Pb2BiI (P3m1)

This crystal was derived from Pb2AsI (P3m1; itself a randomly generated crystal) by replacing As by Bi.

Method
We optimised the atoms and lattice with plane-wave PBEsol in ABINIT, keeping the symmetry. We then ran G0W0@PBE (ABINIT) and TASK (GPAW) on the result. For comparison we relaxed it with the machine-learned potential PET-OMAD-S.

Computing times, on virtual CPUs of a shared server
Method | k-points | One run
PBEsol (ABINIT) | 7×7×3 | 2.9 min on 2 CPUs
TASK (GPAW) | 7×7×3 | not given
HSE06@PBE (GPAW) | 4×4×2 | not given
G0W0@PBE (ABINIT) | 3×3×2 | 13 min on 8 CPUs
PET-OMAD-S | n/a | under 1 s on 1 CPU
One run is the wall time to compute the 4-atom cell from scratch, at fixed geometry with those k-points, plus any analysis of its bands, orbitals and charges, which differs between methods.

A machine-learned potential finds that this structure, once disturbed, distorts and gains at least 34 meV per atom. The G0W0@PBE k-mesh misses a band edge, which was reached by a step of 0.26 eV along the PBEsol bands. Spin-orbit coupling is left out of the properties listed below, though the crystal holds Bi, I and Pb. The formation energy's elemental references include the I2 molecule.

Structure
data_Pb2BiI
_symmetry_space_group_name_H-M 'P3m1'
_symmetry_Int_Tables_number 156
_cell_length_a 4.673
_cell_length_b 4.673
_cell_length_c 8.689
_cell_angle_alpha 90
_cell_angle_beta 90
_cell_angle_gamma 120
loop_
_atom_site_label
_atom_site_fract_x
_atom_site_fract_y
_atom_site_fract_z
Bi1 0.3333 0.6667 0.4502
I1 0 0 0.0273
Pb1 0.6667 0.3333 0.2424
Pb2 0 0 0.6287

Properties
Property | Method and value
Band gap (eV) | PBEsol gives 0.16, G0W0@PBE gives 0.38, TASK gives 0.64
Formation energy (eV/atom) | PBEsol gives −0.201, PET-OMAD-S gives −0.173
Volume per atom (Å³) | PBEsol gives 41.08, PET-OMAD-S gives 40.54
Harmonic-mean electron mass (m_e) | TASK gives 0.462

Stability
At 0 K, PET-OMAD-S finds it unstable against strain.